Relaxed structures: Fm-3m Pt(111) on P63/mmc Tm(0001)

12 cells of Pt(111) on 7 of Tm(0001), with [1-21] along [5-4-10]; the film is strained by −2.6% and −2.6% in the plane and +3.7% along its normal. The learned potential PET-MAD placed the film on the substrate, for up to three pairs of terminations. DFT then relaxed up to 6 Å on each side of the interface, with the rest of the substrate held and the rest of the film rigid, and the same atoms of each slab alone.

The interface (Pt72Tm35), relaxed in r2SCAN+rVV10:
107
Lattice="-1.7739 9.2176 0 -7.0957 -6.1451 0 0 0 40.32" pbc="T T F"
Tm -7.095 -2.062 7.258
Tm -3.547 -2.062 7.258
Tm -5.321 1.011 7.258
Tm -1.773 1.011 7.258
Tm -7.095 4.083 7.258
Tm -3.547 4.083 7.258
Tm -1.773 7.156 7.258
Tm -7.095 -4.099 10.045
Tm -5.321 -1.027 10.045
Tm -1.773 -1.027 10.045
Tm -7.095 2.046 10.045
Tm -3.547 2.046 10.045
Tm -5.321 5.118 10.045
Tm -1.773 5.118 10.045
Tm -7.096 -2.048 12.943
Tm -3.548 -2.048 12.943
Tm -5.322 1.024 12.943
Tm -1.774 1.024 12.943
Tm -7.096 4.097 12.943
Tm -3.548 4.097 12.943
Tm -1.774 7.169 12.943
Tm -5.299 -0.972 15.627
Tm -7.088 -4.071 15.709
Tm -1.749 -1.009 15.698
Tm -3.507 2.072 15.654
Tm -5.349 5.141 15.679
Tm -1.76 5.182 15.65
Tm -7.084 2.1 15.759
Tm -7.018 -2.008 18.534
Tm -3.471 4.104 18.5
Tm -3.498 -2.034 18.574
Tm -5.221 1.003 18.641
Tm -1.78 1.066 18.711
Tm -1.728 7.117 18.801
Tm -7.007 4.183 18.899
Pt -6.54 -0.543 20.726
Pt -3.838 -0.139 20.73
Pt -3.071 2.45 20.709
Pt -2.058 4.997 20.674
Pt -7.482 -3.285 20.795
Pt -4.872 -2.684 20.779
Pt -4.834 4.563 20.758
Pt -3.824 7.046 20.829
Pt -5.709 2.02 21.02
Pt -1.2 0.353 21.169
Pt -8.3 1.43 21.328
Pt -7.455 4.007 21.453
Pt -1.83 3.483 23.202
Pt -6.254 -2.153 23.283
Pt -3.598 -1.638 23.275
Pt -5.367 0.387 23.318
Pt -4.469 2.993 23.323
Pt -3.581 5.527 23.256
Pt -2.746 0.924 23.37
Pt -8.014 -0.162 23.451
Pt -6.214 5.068 23.518
Pt -2.732 8.061 23.542
Pt -7.199 -4.676 23.572
Pt -7.112 2.445 23.63
Pt -7.697 -1.67 25.722
Pt -5.033 -1.141 25.7
Pt -4.156 1.431 25.72
Pt -3.25 3.998 25.667
Pt -5.007 6.063 25.748
Pt -5.914 -3.672 25.813
Pt -2.399 -0.609 25.781
Pt -6.792 0.883 25.814
Pt -1.519 1.957 25.792
Pt -5.887 3.492 25.827
Pt -2.37 6.532 25.797
Pt -8.59 2.97 25.861
Pt -7.337 -3.193 28.111
Pt -4.676 -2.681 28.111
Pt -6.45 -0.632 28.111
Pt -3.789 -0.12 28.111
Pt -1.128 0.392 28.111
Pt -8.224 1.416 28.111
Pt -5.563 1.928 28.111
Pt -2.902 2.44 28.111
Pt -7.337 3.977 28.111
Pt -4.676 4.489 28.111
Pt -2.015 5.001 28.111
Pt -3.789 7.049 28.111
Pt -7.037 -4.728 30.451
Pt -6.151 -2.168 30.451
Pt -3.49 -1.656 30.451
Pt -7.924 -0.12 30.451
Pt -5.263 0.393 30.451
Pt -2.603 0.905 30.451
Pt -7.037 2.441 30.451
Pt -4.377 2.953 30.451
Pt -1.716 3.465 30.451
Pt -6.151 5.001 30.451
Pt -3.49 5.513 30.451
Pt -2.603 8.074 30.451
Pt -5.856 -3.701 32.834
Pt -7.63 -1.653 32.834
Pt -4.969 -1.14 32.834
Pt -2.308 -0.628 32.834
Pt -6.743 0.908 32.834
Pt -4.082 1.42 32.834
Pt -1.421 1.932 32.834
Pt -8.517 2.956 32.834
Pt -5.856 3.468 32.834
Pt -3.195 3.98 32.834
Pt -4.969 6.029 32.834
Pt -2.308 6.541 32.834

The strained slab of Fm-3m Pt(111) alone (Pt72), relaxed in r2SCAN+rVV10:
72
Lattice="-1.7739 9.2176 0 -7.0957 -6.1451 0 0 0 25.6" pbc="T T F"
Pt -5.884 -3.558 6.909
Pt -7.658 -1.51 6.909
Pt -4.997 -0.998 6.91
Pt -2.336 -0.486 6.909
Pt -6.771 1.05 6.91
Pt -4.11 1.563 6.91
Pt -1.449 2.075 6.91
Pt -8.545 3.099 6.91
Pt -5.884 3.611 6.91
Pt -3.223 4.123 6.91
Pt -4.997 6.171 6.909
Pt -2.336 6.684 6.909
Pt -7.282 -3.48 9.29
Pt -4.621 -2.968 9.29
Pt -6.395 -0.92 9.29
Pt -3.734 -0.408 9.29
Pt -1.074 0.105 9.29
Pt -8.169 1.129 9.29
Pt -5.508 1.641 9.29
Pt -2.847 2.153 9.29
Pt -7.282 3.689 9.29
Pt -4.621 4.201 9.29
Pt -1.96 4.713 9.29
Pt -3.734 6.762 9.29
Pt -6.861 -5.659 11.643
Pt -5.974 -3.098 11.643
Pt -3.313 -2.586 11.643
Pt -7.748 -1.05 11.643
Pt -5.087 -0.538 11.643
Pt -2.426 -0.025 11.643
Pt -6.861 1.511 11.643
Pt -4.2 2.023 11.643
Pt -1.539 2.535 11.643
Pt -5.974 4.071 11.643
Pt -3.313 4.584 11.643
Pt -2.426 7.144 11.643
Pt -7.348 -3.132 14.009
Pt -4.687 -2.62 14.009
Pt -6.461 -0.572 14.009
Pt -3.8 -0.06 14.009
Pt -1.139 0.452 14.009
Pt -8.235 1.476 14.009
Pt -5.574 1.988 14.009
Pt -2.913 2.501 14.009
Pt -7.348 4.037 14.009
Pt -4.687 4.549 14.009
Pt -2.026 5.061 14.009
Pt -3.8 7.109 14.009
Pt -7.048 -4.668 16.349
Pt -6.162 -2.108 16.349
Pt -3.501 -1.596 16.349
Pt -7.935 -0.059 16.349
Pt -5.275 0.453 16.349
Pt -2.614 0.965 16.349
Pt -7.048 2.501 16.349
Pt -4.388 3.013 16.349
Pt -1.727 3.525 16.349
Pt -6.162 5.062 16.349
Pt -3.501 5.574 16.349
Pt -2.614 8.134 16.349
Pt -5.867 -3.641 18.731
Pt -7.641 -1.592 18.731
Pt -4.98 -1.08 18.731
Pt -2.319 -0.568 18.731
Pt -6.754 0.968 18.731
Pt -4.093 1.48 18.731
Pt -1.432 1.992 18.731
Pt -8.528 3.017 18.731
Pt -5.867 3.529 18.731
Pt -3.206 4.041 18.731
Pt -4.98 6.089 18.731
Pt -2.319 6.601 18.731
